Relaxed structures from a DFT study of an O vacancy holding one H in amorphous In-Ga-Zn oxide (In:Ga:Zn = 1:2:1)

They can include metastable forms and reference structures, such as a clean host or a free molecule. Learned potentials proposed many of the starting structures, and made any amorphous part.

A periodic cell (Ga36HIn18O98Zn18, charge -1), relaxed in HSE06:
171
Lattice="12.8631 0 0 0 12.8631 0 0 0 12.8631" pbc="T T T"
O 5.251 12.385 0.105
In 4.008 1.217 0.166
In 3.043 9.703 0.334
O 12.626 9.842 0.285
O 9.843 5.209 0.369
Ga 1.955 6.014 0.39
O 7.182 9.936 0.407
Zn 0.264 2.043 0.465
O 3.608 5.161 0.516
O 6.789 5.032 0.635
O 11.924 7.264 0.57
O 2.011 7.837 0.592
O 8.236 7.426 0.697
O 2.207 2.298 0.8
O 11.98 3.824 0.822
Ga 10.274 2.865 0.905
O 4.859 2.828 1.227
Ga 6.708 3.182 1.205
In 6.185 8.35 1.185
Ga 0.377 8.47 1.277
O 11.442 1.523 1.531
O 8.512 2.685 1.592
Ga 3.081 3.698 1.622
In 10.217 6.902 1.77
Ga 5.007 11.632 1.761
O 9.528 12.057 1.756
O 1.509 4.982 1.89
O 4.714 9.784 1.884
Ga 1.712 12.212 1.925
O 2.055 10.368 2.037
O 3.55 12.85 1.966
H 12.141 11.63 2.113
Ga 12.67 4.476 2.423
Ga 11.177 12.795 2.388
O 6.033 7.268 2.899
O 10.322 8.683 2.902
O 6.191 12.251 2.939
Zn 7.035 5.647 2.983
O 11.55 5.756 3.134
O 0.374 8.411 3.069
O 6.626 3.723 3.252
O 8.866 6.287 3.283
In 8.144 11.745 3.266
O 1.362 0.257 3.494
Zn 2.993 1.25 3.45
Zn 8.364 2.467 3.548
O 3.247 3.274 3.456
Zn 2.093 9.295 3.665
O 0.105 3.253 3.765
Zn 8.664 8.297 3.793
O 7.274 9.697 3.811
Ga 11.762 9.163 3.907
O 10.05 3.354 3.964
O 11.098 0.55 4.148
O 3.419 7.964 4.129
In 5.239 8.95 4.057
O 8.113 0.767 4.291
Ga 9.918 5.155 4.421
Ga 11.515 2.329 4.47
O 11.979 10.848 4.536
In 5.063 3.32 4.577
Zn 1.772 3.896 4.645
Zn 5.333 12.319 4.674
Zn 12.686 6.428 4.794
O 4.383 1.193 4.86
O 4.315 10.684 4.901
O 9.255 11.11 4.947
Zn 0.732 12.086 4.929
O 1.595 5.751 5.122
O 1.654 10.296 5.261
O 4.503 5.334 5.441
Ga 3.165 6.664 5.351
O 8.344 5.114 5.512
O 12.164 8.171 5.459
Ga 10.798 11.981 5.479
O 11.178 5.476 5.726
O 8.959 8.242 5.796
In 7.765 10.027 5.916
O 6.207 8.264 6.01
O 6.705 11.948 6.033
Ga 8.031 0.56 6.127
O 2.103 2.687 6.195
O 11.83 2.404 6.294
Ga 3.061 10.887 6.348
Zn 0.171 9.778 6.439
Ga 3.416 1.373 6.491
O 7.348 2.317 6.467
In 7.638 6.756 6.5
O 2.347 12.672 6.497
O 12.381 12.474 6.563
O 9.805 0.28 6.733
O 4.788 3.013 6.688
Zn 10.67 8.162 6.729
Zn 8.246 3.901 6.996
O 3.401 7.585 7.024
Ga 0.598 2.794 7.195
Ga 4.806 4.808 7.2
O 11.288 9.942 7.273
Ga 11.438 1.001 7.501
Ga 11.188 5.036 7.485
O 4.456 10.654 7.636
O 6.546 5.228 7.663
In 5.114 8.728 7.689
Ga 6.066 1.909 7.788
O 1.569 10.465 7.795
O 4.563 0.707 7.878
O 12.829 4.325 7.928
Ga 6.046 11.741 7.938
O 7.2 10.148 7.956
Ga 1.01 12.394 8
O 7.23 0.372 8.062
O 9.741 4.123 8.167
O 11.047 6.809 8.165
O 0.445 1.355 8.309
O 8.318 6.992 8.443
O 3.767 5.303 8.606
Ga 2.848 6.916 8.664
Zn 8.923 0.403 9.001
Ga 11.263 10.527 8.994
O 1.164 6.476 9.055
O 10.676 1.38 9.173
O 5.708 2.898 9.272
Zn 12.508 7.51 9.286
Ga 8.449 10.094 9.334
O 9.604 11.509 9.295
O 12.498 11.878 9.301
O 5.585 7.659 9.398
O 2.327 12.474 9.454
In 6.896 6.043 9.64
Ga 9.732 7.231 9.587
O 9.96 9.063 9.551
Ga 4.086 0.108 9.664
O 2.182 3.2 9.78
O 3.093 8.378 9.847
In 1.758 10.199 9.838
O 5.566 11.921 9.816
Zn 3.989 3.707 9.877
In 0.753 4.607 9.893
O 12.618 9.313 9.97
O 8.18 1.941 10.136
In 9.943 3.221 10.069
Zn 1.748 1.42 10.39
Zn 11.7 0.389 10.531
O 11.673 4.202 10.572
Ga 6.784 3.212 10.717
O 7.363 9.678 10.706
O 8.095 4.588 10.804
O 11.166 7.009 10.823
O 5.436 4.741 10.944
Ga 4.694 8.322 10.854
O 3.775 1.348 10.989
O 8.347 7.121 11.065
O 0.336 1.065 11.619
In 6.318 11.199 11.697
O 0.953 5.508 11.839
In 11.52 8.871 11.753
O 4.601 9.824 11.819
O 1.948 10.759 11.759
Ga 8.338 1.322 11.932
O 11.227 12.058 12.027
O 8.229 12.386 12.029
O 9.912 2.269 12.063
Ga 8.226 8.783 12.149
In 11.731 5.447 12.222
O 6.801 2.298 12.349
Ga 8.293 5.785 12.449
O 5.286 7.297 12.351
O 9.78 9.703 12.424
Ga 5.202 5.477 12.598
In 0.367 11.887 12.671
Ga 9.679 11.512 12.827

A periodic cell (Ga36HIn18O98Zn18, charge +1), relaxed in r2SCAN:
171
Lattice="12.8631 0 0 0 12.8631 0 0 0 12.8631" pbc="T T T"
O 5.146 12.301 0.139
In 3.956 1.162 0.25
O 9.879 5.079 0.312
Ga 1.91 5.986 0.406
In 3.107 9.67 0.423
O 7.124 9.837 0.443
H 2.049 12.533 0.391
Zn 0.304 1.866 0.515
O 12.427 9.898 0.488
O 6.768 4.988 0.601
O 3.569 5.159 0.572
O 11.921 7.237 0.551
O 1.989 7.821 0.589
O 8.275 7.335 0.712
Ga 10.01 3.209 0.758
O 2.183 2.256 0.879
O 11.841 3.276 1.123
O 4.81 2.823 1.268
Ga 6.643 3.195 1.277
In 6.237 8.236 1.323
Ga 0.377 8.472 1.26
O 12.725 0.013 1.39
O 8.472 2.736 1.655
Ga 3.054 3.684 1.674
In 10.209 6.945 1.757
Ga 5.038 11.609 1.84
O 9.782 11.939 1.761
O 1.402 4.906 1.854
O 4.709 9.749 1.95
O 1.96 10.424 2.033
Ga 1.811 12.281 2.022
O 3.67 0.013 2.195
Ga 12.61 4.355 2.459
Ga 11.431 12.356 2.547
O 10.253 8.738 2.834
O 6.287 12.254 2.94
O 11.52 5.713 3.08
O 6.082 7.222 3.081
O 0.358 8.338 3.057
In 8.231 11.689 3.223
O 6.617 3.68 3.315
O 8.892 6.311 3.273
Zn 7.058 5.599 3.428
O 3.233 3.323 3.526
O 1.425 0.311 3.584
Zn 3.028 1.323 3.565
Zn 8.36 2.438 3.604
Zn 2.038 9.332 3.667
Ga 11.73 9.276 3.742
Zn 8.65 8.292 3.811
O 7.282 9.712 3.819
O 11.974 11.094 3.8
O 0.084 3.271 3.899
O 11.062 0.664 3.957
O 9.995 3.375 4.128
O 3.368 8.013 4.129
In 5.217 8.964 4.122
O 8.218 0.701 4.304
Ga 9.904 5.203 4.42
Ga 11.485 2.364 4.569
Zn 12.682 6.601 4.612
In 5.068 3.312 4.673
Zn 1.76 3.972 4.717
Zn 5.349 12.341 4.654
O 4.265 10.737 4.886
O 9.397 10.996 4.889
O 4.417 1.199 4.965
Zn 0.765 12.152 4.99
O 1.526 5.838 5.113
O 12.072 8.361 5.319
O 1.57 10.319 5.282
Ga 10.673 12.224 5.321
O 8.171 5.166 5.401
Ga 3.125 6.71 5.36
O 4.458 5.367 5.48
O 11.099 5.687 5.731
O 8.935 8.244 5.812
In 7.777 10.053 5.929
O 6.165 8.31 6.035
O 6.707 11.938 6.031
Ga 7.967 0.595 6.143
O 2.062 2.683 6.198
Ga 3.055 10.888 6.349
O 11.812 2.186 6.361
O 7.203 2.347 6.365
O 12.228 12.204 6.353
In 7.57 6.791 6.54
Zn 0.212 9.753 6.526
Ga 3.377 1.395 6.555
Zn 10.67 7.962 6.615
O 2.308 12.666 6.558
O 9.758 0.311 6.714
O 4.687 3.042 6.787
Zn 8.151 3.912 6.902
O 3.367 7.627 7.038
Ga 0.539 2.73 7.185
Ga 4.723 4.851 7.249
Ga 11.128 5.025 7.455
Ga 11.504 0.709 7.624
O 6.497 5.213 7.673
O 11.634 9.368 7.679
O 4.426 10.68 7.661
Ga 5.996 1.943 7.801
In 5.107 8.746 7.761
O 4.506 0.703 7.944
O 12.773 4.297 7.864
O 1.613 10.463 7.875
O 7.189 0.428 8.037
O 7.127 10.134 7.971
Ga 6.01 11.766 7.955
O 9.647 4.102 8.076
Ga 1.151 12.356 8.139
O 10.97 6.738 8.194
O 0.508 1.28 8.297
O 8.26 7.049 8.471
O 3.657 5.308 8.649
Ga 2.757 6.927 8.647
Zn 8.88 0.396 8.996
O 1.02 6.623 9.005
Zn 12.432 7.846 9.009
O 12.24 12.07 8.978
Ga 11.221 10.51 9.081
O 9.525 11.464 9.114
O 10.623 1.395 9.173
O 5.666 2.885 9.32
Ga 8.384 10.047 9.338
O 5.586 7.619 9.436
Ga 9.717 7.227 9.589
O 2.325 12.392 9.636
In 6.88 5.988 9.657
O 9.913 9.074 9.695
Ga 4.09 0.132 9.75
O 2.107 3.231 9.813
In 0.697 4.698 9.801
Zn 3.935 3.697 9.923
O 3.114 8.312 9.878
In 1.913 10.08 9.907
O 5.586 11.957 9.854
In 9.864 3.218 10.02
O 12.632 9.517 10.141
O 8.139 1.872 10.187
Zn 11.607 0.466 10.541
Zn 1.734 1.483 10.489
O 11.629 4.152 10.572
O 7.314 9.638 10.729
Ga 6.732 3.156 10.78
O 8.098 4.506 10.823
O 11.168 7.055 10.8
Ga 4.723 8.267 10.906
O 3.742 1.401 11.043
O 5.405 4.729 10.965
O 8.317 7.055 11.083
O 0.304 0.929 11.626
In 6.275 11.15 11.739
O 11.142 11.857 11.747
O 0.934 5.446 11.835
In 11.474 8.89 11.783
O 4.529 9.83 11.761
O 1.855 10.55 11.863
Ga 8.305 1.257 11.977
O 9.925 2.148 12.13
In 11.732 5.524 12.109
O 8.194 12.321 12.143
Ga 8.176 8.72 12.156
O 6.785 2.253 12.422
O 5.279 7.288 12.436
Ga 8.244 5.727 12.458
O 9.719 9.617 12.533
In 0.267 11.726 12.469
Ga 5.161 5.454 12.629
Ga 9.695 11.438 12.807

A periodic cell (Ga36HIn18O98Zn18, charge +1), relaxed in HSE06:
171
Lattice="12.8631 0 0 0 12.8631 0 0 0 12.8631" pbc="T T T"
O 5.176 12.302 0.143
In 3.974 1.148 0.257
O 9.88 5.081 0.3
Ga 1.899 5.972 0.399
In 3.088 9.663 0.417
O 7.104 9.815 0.427
H 2.039 12.524 0.394
Zn 0.302 1.842 0.534
O 3.556 5.139 0.546
O 12.44 9.879 0.475
O 6.756 4.995 0.583
O 11.894 7.235 0.554
O 1.979 7.807 0.586
Ga 10.003 3.214 0.75
O 8.281 7.331 0.707
O 2.195 2.232 0.877
O 11.822 3.245 1.149
O 4.817 2.814 1.26
Ga 6.641 3.207 1.26
In 6.213 8.23 1.3
Ga 0.364 8.446 1.253
O 12.719 12.853 1.403
O 8.461 2.765 1.656
Ga 3.05 3.67 1.657
O 1.391 4.884 1.835
In 10.198 6.937 1.767
Ga 5.05 11.595 1.832
O 9.773 11.934 1.772
O 4.706 9.744 1.935
O 1.973 10.416 2.029
Ga 1.82 12.265 2.027
O 3.679 12.859 2.179
Ga 12.599 4.345 2.453
Ga 11.422 12.348 2.556
O 10.266 8.72 2.843
O 6.293 12.232 2.938
O 0.363 8.345 3.047
O 11.516 5.705 3.077
O 6.082 7.241 3.06
In 8.232 11.711 3.24
O 6.594 3.698 3.325
O 8.894 6.312 3.286
Zn 7.055 5.615 3.422
Zn 3.038 1.309 3.548
O 3.227 3.318 3.508
O 1.44 0.291 3.584
Zn 8.348 2.456 3.603
Zn 2.048 9.323 3.664
Ga 11.742 9.271 3.741
Zn 8.665 8.307 3.826
O 7.286 9.719 3.842
O 11.962 11.087 3.805
O 0.071 3.273 3.901
O 11.057 0.663 3.96
O 9.985 3.38 4.148
O 3.388 8.019 4.146
In 5.231 8.966 4.12
O 8.203 0.717 4.309
Ga 9.901 5.205 4.434
Ga 11.475 2.366 4.569
Zn 12.676 6.587 4.621
In 5.039 3.325 4.657
Zn 1.755 3.965 4.708
Zn 5.361 12.344 4.654
O 4.282 10.734 4.883
O 9.383 11.022 4.897
O 4.414 1.206 4.958
Zn 0.763 12.142 4.992
O 1.534 5.837 5.099
O 12.083 8.358 5.315
O 1.587 10.318 5.284
Ga 10.667 12.236 5.329
O 8.18 5.191 5.424
Ga 3.126 6.708 5.359
O 4.449 5.361 5.474
O 11.103 5.68 5.738
O 8.937 8.262 5.829
In 7.777 10.063 5.93
O 6.166 8.303 6.044
O 6.716 11.946 6.035
Ga 7.968 0.6 6.149
O 2.07 2.691 6.208
Ga 3.07 10.897 6.338
O 12.219 12.212 6.349
O 11.816 2.183 6.354
O 7.232 2.341 6.415
Ga 3.383 1.398 6.549
Zn 0.241 9.733 6.532
In 7.58 6.809 6.552
Zn 10.683 7.971 6.619
O 2.319 12.664 6.558
O 9.754 0.318 6.723
O 4.712 3.046 6.766
Zn 8.153 3.931 6.915
O 3.36 7.614 7.044
Ga 0.538 2.727 7.178
Ga 4.735 4.849 7.237
Ga 11.134 5.026 7.466
Ga 11.52 0.711 7.624
O 4.444 10.668 7.641
O 6.492 5.238 7.678
In 5.091 8.733 7.745
O 11.663 9.354 7.685
Ga 5.998 1.936 7.811
O 4.494 0.724 7.95
O 12.772 4.284 7.877
O 1.627 10.466 7.883
O 7.153 10.142 7.963
Ga 6.025 11.748 7.962
O 7.177 0.413 8.054
O 9.662 4.097 8.082
Ga 1.167 12.357 8.141
O 10.961 6.736 8.2
O 0.509 1.273 8.276
O 8.255 7.038 8.478
O 3.659 5.307 8.629
Ga 2.746 6.916 8.649
Zn 8.896 0.403 8.969
O 1.017 6.6 9.02
Zn 12.424 7.827 9.037
O 12.256 12.062 8.97
Ga 11.235 10.506 9.066
O 9.55 11.469 9.117
O 10.641 1.393 9.177
O 5.665 2.889 9.322
Ga 8.397 10.069 9.337
O 5.576 7.645 9.434
Ga 9.707 7.24 9.587
O 2.329 12.389 9.633
Ga 4.09 0.123 9.744
In 6.867 6.01 9.657
O 9.913 9.08 9.673
In 0.687 4.68 9.814
O 5.57 11.934 9.849
O 2.108 3.24 9.871
Zn 3.937 3.72 9.907
O 3.09 8.305 9.881
In 1.895 10.077 9.909
In 9.873 3.213 10.013
O 12.625 9.516 10.148
O 8.15 1.89 10.173
Zn 11.627 0.442 10.533
Zn 1.765 1.478 10.539
O 11.611 4.178 10.57
O 7.335 9.666 10.729
Ga 6.744 3.177 10.764
O 8.094 4.527 10.81
O 11.156 7.085 10.801
O 5.411 4.755 10.948
Ga 4.696 8.268 10.903
O 3.751 1.362 11.061
O 8.305 7.068 11.082
O 0.31 0.913 11.637
In 6.265 11.141 11.732
O 0.903 5.454 11.838
In 11.459 8.912 11.783
O 4.517 9.822 11.77
O 11.148 11.859 11.77
O 1.849 10.553 11.857
Ga 8.298 1.265 11.956
O 9.907 2.161 12.126
In 11.711 5.555 12.091
O 8.192 12.334 12.144
Ga 8.176 8.725 12.155
O 6.794 2.276 12.403
Ga 8.243 5.734 12.45
O 5.249 7.286 12.431
O 9.711 9.634 12.525
In 0.264 11.718 12.486
Ga 5.15 5.455 12.615
Ga 9.686 11.452 12.81

A periodic cell (Ga36HIn18O98Zn18, charge +1), relaxed in r2SCAN:
171
Lattice="12.8631 0 0 0 12.8631 0 0 0 12.8631" pbc="T T T"
O 5.267 12.358 0.128
In 4.076 1.223 0.158
O 9.852 4.994 0.348
Ga 1.952 5.905 0.432
In 3.114 9.629 0.384
O 7.202 9.848 0.435
O 12.52 9.814 0.424
O 1.995 7.743 0.456
O 6.82 4.962 0.591
O 3.662 5.179 0.612
O 11.988 7.136 0.56
O 2.348 2.396 0.729
O 8.312 7.334 0.695
Ga 10.23 2.929 0.825
O 12.01 3.651 0.876
Ga 0.425 8.398 1.24
O 4.933 2.777 1.333
Ga 6.761 3.177 1.277
In 6.294 8.247 1.308
O 11.329 1.239 1.556
H 12.225 1.588 1.642
O 8.572 2.634 1.643
Ga 3.219 3.692 1.706
In 10.233 6.884 1.732
Ga 4.983 11.609 1.789
O 9.635 11.866 1.799
O 4.752 9.734 1.91
O 3.486 12.806 1.949
O 1.514 4.926 1.961
Ga 1.666 12.127 1.999
O 2.046 10.287 2.057
Ga 12.677 4.411 2.47
Ga 11.183 12.528 2.586
O 10.269 8.725 2.751
O 0.369 8.282 3.041
O 6.175 12.255 2.96
O 11.539 5.711 3.111
O 6.107 7.208 3.055
O 6.687 3.654 3.325
O 8.917 6.31 3.268
In 8.125 11.658 3.26
O 12.108 11.155 3.428
O 1.332 0.31 3.486
Zn 2.999 1.238 3.461
O 3.256 3.254 3.527
Zn 7.086 5.593 3.451
Zn 8.406 2.404 3.607
Ga 11.743 9.357 3.606
Zn 2.055 9.256 3.699
Zn 8.713 8.295 3.796
O 7.295 9.694 3.824
O 0.058 3.224 3.86
O 3.388 7.947 4.135
In 5.225 8.921 4.1
O 11.011 0.622 4.165
O 10.004 3.369 4.203
O 8.21 0.668 4.331
Ga 9.931 5.215 4.417
Zn 12.709 6.712 4.548
Ga 11.485 2.347 4.641
In 5.102 3.243 4.65
Zn 1.759 3.952 4.681
Zn 5.302 12.272 4.696
O 4.365 1.137 4.9
O 4.239 10.664 4.886
O 9.427 10.977 4.899
Zn 0.675 12.11 4.873
O 1.498 5.822 5.098
O 12.018 8.483 5.232
O 1.544 10.315 5.244
O 8.17 5.171 5.379
Ga 3.118 6.655 5.37
O 4.451 5.318 5.471
Ga 10.584 12.239 5.494
O 11.091 5.772 5.733
O 8.949 8.22 5.8
In 7.795 10.011 5.94
O 6.173 8.293 6.033
O 6.712 11.895 6.023
Ga 7.937 0.575 6.169
O 2.054 2.661 6.163
Ga 3.024 10.844 6.345
O 12.228 12.052 6.318
O 11.838 2.087 6.428
O 7.183 2.325 6.355
Ga 3.361 1.359 6.511
In 7.581 6.779 6.544
Zn 0.144 9.839 6.49
O 2.292 12.635 6.514
Zn 10.704 7.931 6.579
O 4.679 2.997 6.752
O 9.715 0.307 6.867
Zn 8.135 3.902 6.858
O 3.347 7.583 7.047
Ga 0.561 2.706 7.186
Ga 4.725 4.807 7.24
Ga 11.147 5.03 7.422
O 4.443 10.662 7.639
O 6.499 5.192 7.656
In 5.075 8.718 7.736
O 11.662 9.309 7.701
Ga 11.563 0.658 7.799
Ga 5.977 1.912 7.794
O 12.801 4.303 7.81
O 4.494 0.678 7.911
O 1.651 10.411 7.868
O 7.179 0.4 8.039
O 9.669 4.073 7.992
O 7.176 10.116 7.978
Ga 6.033 11.717 7.959
Ga 1.17 12.291 8.082
O 11.024 6.712 8.21
O 0.596 1.268 8.325
O 8.315 6.989 8.464
O 3.661 5.275 8.645
Ga 2.789 6.912 8.691
O 12.277 12.042 8.899
Zn 8.911 0.357 8.99
Zn 12.478 7.853 8.974
Ga 11.264 10.494 9.089
O 1.065 6.625 9.159
O 9.568 11.428 9.19
O 10.663 1.379 9.294
O 5.663 2.885 9.291
O 5.597 7.592 9.402
Ga 8.426 10 9.353
In 6.903 5.976 9.643
Ga 9.767 7.176 9.604
O 2.342 12.382 9.588
Ga 4.113 0.11 9.72
O 9.953 9.019 9.692
O 2.087 3.228 9.841
In 0.667 4.678 9.772
O 5.596 11.92 9.845
In 9.828 3.25 9.944
Zn 3.926 3.653 9.931
O 3.153 8.344 9.879
In 1.919 10.121 9.965
O 8.133 1.861 10.144
O 12.67 9.513 10.144
Zn 1.659 1.386 10.264
O 11.63 4.107 10.542
Ga 6.735 3.148 10.749
O 7.32 9.582 10.719
O 8.111 4.483 10.768
O 11.208 6.968 10.837
Ga 4.787 8.282 10.886
Zn 11.429 0.84 11.009
O 3.773 1.407 10.972
O 5.418 4.705 10.963
O 8.355 7.016 11.077
O 0.345 1.223 11.668
In 6.326 11.136 11.732
In 11.536 8.814 11.779
O 4.569 9.83 11.766
Ga 8.319 1.245 11.927
O 1.939 10.752 11.902
O 9.981 2.105 12.042
O 0.966 4.992 12.001
O 11.221 12.023 11.97
Ga 8.232 8.699 12.145
O 8.242 12.308 12.072
In 11.702 5.395 12.178
O 6.823 2.252 12.4
O 5.355 7.291 12.406
O 9.777 9.634 12.438
Ga 8.299 5.689 12.461
Zn 0.764 2.874 12.62
Ga 5.23 5.464 12.618
In 0.312 11.865 12.734
Ga 9.7 11.423 12.831

A periodic cell (Ga36HIn18O98Zn18, charge +1), relaxed in HSE06:
171
Lattice="12.8631 0 0 0 12.8631 0 0 0 12.8631" pbc="T T T"
O 5.291 12.361 0.125
In 4.089 1.217 0.153
O 9.841 4.996 0.341
Ga 1.945 5.889 0.43
In 3.097 9.624 0.369
O 7.183 9.83 0.42
O 12.529 9.778 0.391
O 1.992 7.726 0.455
O 6.808 4.97 0.578
O 3.654 5.166 0.6
O 11.966 7.111 0.572
O 2.365 2.388 0.721
O 8.315 7.333 0.693
Ga 10.206 2.955 0.836
O 11.988 3.65 0.894
Ga 0.409 8.36 1.216
O 4.937 2.771 1.331
Ga 6.754 3.193 1.279
In 6.269 8.248 1.288
O 11.297 1.242 1.57
H 12.196 1.575 1.615
O 8.557 2.671 1.669
Ga 3.22 3.683 1.697
In 10.221 6.876 1.741
Ga 5.001 11.605 1.779
O 9.606 11.867 1.814
O 4.755 9.738 1.897
O 3.507 12.805 1.925
O 1.504 4.908 1.951
O 2.071 10.298 2.038
Ga 1.688 12.134 1.963
Ga 12.668 4.404 2.477
Ga 11.155 12.532 2.588
O 10.275 8.713 2.746
O 6.124 7.238 3.044
O 0.378 8.288 3.016
O 6.185 12.249 2.957
O 11.536 5.705 3.121
O 6.659 3.674 3.346
O 8.925 6.31 3.281
In 8.126 11.683 3.297
Zn 3.016 1.224 3.444
O 12.11 11.149 3.355
O 1.348 0.305 3.451
O 3.246 3.254 3.515
Zn 7.088 5.612 3.466
Zn 8.389 2.426 3.633
Ga 11.754 9.358 3.576
Zn 2.078 9.246 3.671
Zn 8.725 8.311 3.806
O 0.04 3.23 3.879
O 7.304 9.712 3.852
O 3.418 7.951 4.143
In 5.244 8.933 4.101
O 11.016 0.61 4.178
O 10 3.372 4.248
O 8.208 0.685 4.36
Ga 9.936 5.221 4.433
Zn 12.714 6.724 4.538
In 5.065 3.263 4.636
Ga 11.477 2.336 4.654
Zn 1.752 3.949 4.684
Zn 5.328 12.282 4.702
Zn 0.687 12.061 4.797
O 4.369 1.147 4.892
O 4.274 10.668 4.89
O 9.42 11.004 4.92
O 1.506 5.83 5.082
O 12.022 8.499 5.205
O 1.583 10.299 5.224
O 8.174 5.198 5.397
Ga 3.122 6.657 5.364
O 4.438 5.31 5.468
Ga 10.616 12.229 5.516
O 11.088 5.787 5.749
O 8.952 8.234 5.812
In 7.803 10.02 5.947
O 6.178 8.285 6.043
O 6.732 11.905 6.038
Ga 7.966 0.571 6.202
O 2.073 2.669 6.183
O 12.272 11.942 6.243
Ga 3.037 10.848 6.329
O 11.861 2.043 6.432
O 7.238 2.31 6.431
Ga 3.378 1.357 6.505
Zn 0.131 9.877 6.461
O 2.314 12.636 6.512
In 7.595 6.799 6.56
Zn 10.722 7.926 6.566
O 4.719 2.998 6.734
O 9.756 0.296 6.893
Zn 8.137 3.927 6.872
O 3.345 7.565 7.05
Ga 0.57 2.692 7.186
Ga 4.74 4.803 7.231
Ga 11.152 5.035 7.433
O 4.458 10.645 7.624
O 6.497 5.215 7.663
In 5.059 8.702 7.719
O 11.682 9.279 7.697
Ga 5.994 1.9 7.813
O 12.794 4.28 7.815
O 4.497 0.692 7.915
Ga 11.545 0.695 7.855
O 1.656 10.415 7.857
O 9.688 4.064 7.996
O 7.202 10.117 7.974
Ga 6.046 11.695 7.969
O 7.185 0.373 8.068
Ga 1.17 12.292 8.05
O 11.021 6.703 8.227
O 0.595 1.267 8.332
O 8.317 6.971 8.474
O 3.668 5.271 8.629
Ga 2.779 6.896 8.688
O 12.262 12.035 8.818
Zn 8.912 0.348 9.025
Zn 12.479 7.845 8.973
Ga 11.266 10.484 9.056
O 1.059 6.599 9.157
O 9.584 11.42 9.2
O 10.657 1.387 9.348
O 5.659 2.88 9.301
O 5.59 7.615 9.4
Ga 8.435 10.005 9.356
In 6.891 5.996 9.645
Ga 9.764 7.176 9.608
O 2.331 12.375 9.568
Ga 4.1 0.094 9.71
O 9.952 9.014 9.68
In 0.65 4.662 9.776
O 5.574 11.896 9.841
O 2.081 3.24 9.873
In 9.816 3.264 9.944
Zn 3.923 3.667 9.913
O 3.129 8.33 9.878
In 1.902 10.117 9.938
O 12.653 9.527 10.134
O 8.133 1.877 10.154
Zn 1.659 1.379 10.269
O 11.608 4.13 10.542
Ga 6.737 3.168 10.748
O 7.334 9.602 10.721
O 8.106 4.499 10.756
O 11.188 6.978 10.857
Ga 4.758 8.279 10.881
O 3.762 1.368 10.979
O 5.423 4.725 10.952
Zn 11.406 0.887 11.101
O 8.336 7.024 11.079
O 0.344 1.248 11.672
In 6.314 11.126 11.726
In 11.512 8.827 11.758
O 4.561 9.818 11.773
Ga 8.3 1.254 11.93
O 1.926 10.721 11.871
O 0.943 4.992 12.007
O 11.219 12.039 12.017
O 9.955 2.118 12.067
Ga 8.229 8.703 12.146
O 8.237 12.32 12.072
In 11.689 5.398 12.181
O 6.826 2.278 12.399
O 5.327 7.29 12.402
O 9.768 9.649 12.43
Ga 8.292 5.701 12.459
Zn 0.773 2.884 12.631
Ga 5.219 5.466 12.609
In 0.313 11.825 12.729
Ga 9.684 11.432 12.843
